Relaxed crystal structures

BiGaSe3 (Ama2), relaxed in r2SCAN+rVV10:
{"group": "Ama2", "cell": {"a": 4.019, "b": 22.285, "c": 6.477}, "sites": [["Bi", "4b", 0.25, 0.162, 0], ["Ga", "4b", 0.25, 0.3842, 0.0516], ["Se", "4b", 0.25, 0.0681, 0.7099], ["Se", "4b", 0.25, 0.2866, 0.2117], ["Se", "4b", 0.25, 0.4114, 0.6986]]}

Ga3BSe6 (P31m), relaxed in r2SCAN+rVV10:
{"group": "P31m", "cell": {"a": 6.521, "c": 6.696}, "sites": [["Ga", "3c", 0.3313, 0, 0.255], ["Se", "3c", 0.663, 0, 0.0855], ["Se", "3c", 0.3048, 0, 0.6024], ["B", "1a", 0, 0, 0.5889]]}

Ga2GeSe4 (P21), relaxed in r2SCAN+rVV10:
{"group": "P2_1", "cell": {"a": 7.636, "b": 6.182, "c": 7.898, "beta": 103.52}, "sites": [["Ga", "2a", 0.0493, 0.113, 0.155], ["Ga", "2a", 0.5208, 0.1191, 0.1537], ["Ge", "2a", 0.1718, 0.0836, 0.663], ["Se", "2a", 0.9487, 0.0081, 0.8547], ["Se", "2a", 0.4847, 0.0142, 0.8525], ["Se", "2a", 0.3292, -0.0023, 0.3298], ["Se", "2a", 0.8223, 0.0041, 0.316]]}

GaAlSe3 (I41/amd), relaxed in r2SCAN+rVV10:
{"group": "I4_1/amd", "origin": 2, "cell": {"a": 7.656, "c": 34.021}, "sites": [["Ga", "8e", 0, 0.25, 0.04], ["Ga", "8e", 0, 0.25, 0.2896], ["Al", "16g", 0.2524, 0.5024, 0.875], ["Se", "16h", 0, 0.0006, 0.75], ["Se", "16h", 0, 0.0146, 0.9172], ["Se", "16h", 0, 0.0157, 0.582]]}

GaAlSe3 (Cmc21), relaxed in r2SCAN+rVV10:
{"group": "Cmc2_1", "cell": {"a": 3.783, "b": 19.546, "c": 6.192}, "sites": [["Ga", "4a", 0, 0.1203, 0], ["Al", "4a", 0, 0.3307, 0.0623], ["Se", "4a", 0, 0.1084, 0.3784], ["Se", "4a", 0, 0.2275, 0.7961], ["Se", "4a", 0, 0.4336, 0.3297]]}

TlGaSe2 (C2/c), no spin, relaxed in r2SCAN+rVV10:
{"group": "C2/c", "cell": {"a": 10.764, "b": 10.761, "c": 15.619, "beta": 100.01}, "sites": [["Tl", "8f", 0.4592, 0.1919, 0.1092], ["Tl", "8f", 0.2183, 0.0625, 0.6189], ["Ga", "8f", 0.3987, 0.1898, 0.8381], ["Ga", "8f", 0.1462, 0.0629, 0.34], ["Se", "4e", 0, 0.9274, 0.25], ["Se", "4e", 0, 0.4483, 0.25], ["Se", "8f", 0.2067, 0.4327, 0.0668], ["Se", "8f", 0.2607, 0.1875, 0.252], ["Se", "8f", 0.4539, 0.3128, 0.5643]]}

MgGa2Se4 (P2/m), relaxed in r2SCAN+rVV10:
{"group": "P2/m", "cell": {"a": 6.4, "b": 3.88, "c": 6.903, "beta": 91.37}, "sites": [["Mg", "1e", 0.5, 0.5, 0], ["Ga", "2m", 0.8839, 0, 0.1958], ["Se", "2m", 0.2576, 0, 0.142], ["Se", "2n", 0.7381, 0.5, 0.3472]]}

MgGa2Se4 (C2/m), relaxed in r2SCAN+rVV10:
{"group": "C2/m", "cell": {"a": 14.258, "b": 3.888, "c": 6.33, "beta": 91.94}, "sites": [["Mg", "2d", 0, 0.5, 0.5], ["Ga", "4i", 0.0984, 0, 0.8864], ["Se", "4i", 0.0653, 0, 0.2598], ["Se", "4i", 0.6725, 0, 0.744]]}

MgGa2Se4 (Pnnm), relaxed in r2SCAN+rVV10:
{"group": "Pnnm", "cell": {"a": 6.326, "b": 14.248, "c": 3.891}, "sites": [["Mg", "2a", 0, 0, 0], ["Ga", "4g", 0.8787, 0.4015, 0], ["Se", "4g", 0.2548, 0.4348, 0], ["Se", "4g", 0.2309, 0.1724, 0]]}

CaGa2Se4 (C2/m), relaxed in r2SCAN+rVV10:
{"group": "C2/m", "cell": {"a": 14.327, "b": 3.928, "c": 6.77, "beta": 90.55}, "sites": [["Ca", "2d", 0, 0.5, 0.5], ["Ga", "4i", 0.0969, 0, 0.8798], ["Se", "4i", 0.0687, 0, 0.2318], ["Se", "4i", 0.6748, 0, 0.7525]]}

Ga3AlSe6 (C2/m), relaxed in r2SCAN+rVV10:
{"group": "C2/m", "cell": {"a": 14.202, "b": 11.4, "c": 6.056, "beta": 93.04}, "sites": [["Al", "4h", 0, 0.161, 0.5], ["Ga", "4i", 0.1637, 0, 0.9779], ["Ga", "8j", 0.1005, 0.3294, 0.904], ["Se", "4i", 0.0533, 0, 0.2662], ["Se", "8j", 0.0576, 0.3387, 0.281], ["Se", "8j", 0.1691, 0.1657, 0.7276], ["Se", "4i", 0.6882, 0, 0.7867]]}

Ga3AlSe6 (P2/m), relaxed in r2SCAN+rVV10:
{"group": "P2/m", "cell": {"a": 6.201, "b": 11.389, "c": 7.119, "beta": 89.88}, "sites": [["Al", "2j", 0.5, 0.1808, 0], ["Ga", "2m", 0.8834, 0, 0.1914], ["Ga", "4o", 0.8809, 0.3441, 0.1921], ["Se", "2m", 0.2726, 0, 0.1334], ["Se", "4o", 0.2675, 0.3422, 0.1292], ["Se", "4o", 0.7136, 0.168, 0.3221], ["Se", "2n", 0.7482, 0.5, 0.3734]]}

LiGaSe2 (P2/m), relaxed in r2SCAN+rVV10:
{"group": "P2/m", "cell": {"a": 7.345, "b": 3.928, "c": 6.934, "beta": 109.71}, "sites": [["Li", "2n", 0.3889, 0.5, 0.1529], ["Ga", "2m", 0.8778, 0, 0.1432], ["Se", "2m", 0.2239, 0, 0.2329], ["Se", "2n", 0.7546, 0.5, 0.2667]]}

MgGa2Se4 (Pbam), relaxed in r2SCAN+rVV10:
{"group": "Pbam", "cell": {"a": 6.402, "b": 13.755, "c": 3.883}, "sites": [["Mg", "2a", 0, 0, 0], ["Ga", "4h", 0.3794, 0.0985, 0.5], ["Se", "4h", 0.7539, 0.071, 0.5], ["Se", "4g", 0.2289, 0.1739, 0]]}

Ga2SeS2 (Cmc21), relaxed in r2SCAN+rVV10:
{"group": "Cmc2_1", "cell": {"a": 3.704, "b": 18.822, "c": 6.078}, "sites": [["Ga", "4a", 0, 0.1223, 0], ["Ga", "4a", 0, 0.3292, 0.0648], ["Se", "4a", 0, 0.1034, 0.3825], ["S", "4a", 0, 0.2278, 0.8054], ["S", "4a", 0, 0.4281, 0.3416]]}

MgGa2Se4 (P2/m), relaxed in rev-vdW-DF2:
{"group": "P2/m", "cell": {"a": 6.444, "b": 3.92, "c": 6.854, "beta": 91.49}, "sites": [["Mg", "1e", 0.5, 0.5, 0], ["Ga", "2m", 0.8833, 0, 0.1987], ["Se", "2m", 0.2595, 0, 0.145], ["Se", "2n", 0.7353, 0.5, 0.3531]]}

GaAlSe3 (C2/m), relaxed in rev-vdW-DF2:
{"group": "C2/m", "cell": {"a": 19.94, "b": 3.736, "c": 6.367, "beta": 89.58}, "sites": [["Al", "4i", 0.3372, 0, 1.013], ["Ga", "4i", 0.8807, 0, 0.4446], ["Se", "4i", 0.4366, 0, 0.2717], ["Se", "4i", 0.7762, 0, 0.2259], ["Se", "4i", 0.8957, 0, 0.8143]]}

Ga2SiSe5 (C2221), relaxed in r2SCAN+rVV10:
{"group": "C222_1", "cell": {"a": 28.021, "b": 5.291, "c": 5.31}, "sites": [["Ga", "4a", 0.0436, 0, 0], ["Ga", "4a", 0.8491, 0, 0], ["Si", "4a", 0.6492, 0, 0], ["Se", "4b", 0, 0.2819, 0.25], ["Se", "8c", 0.0959, 0.2776, 0.7401], ["Se", "8c", 0.1995, 0.2667, 0.2365]]}
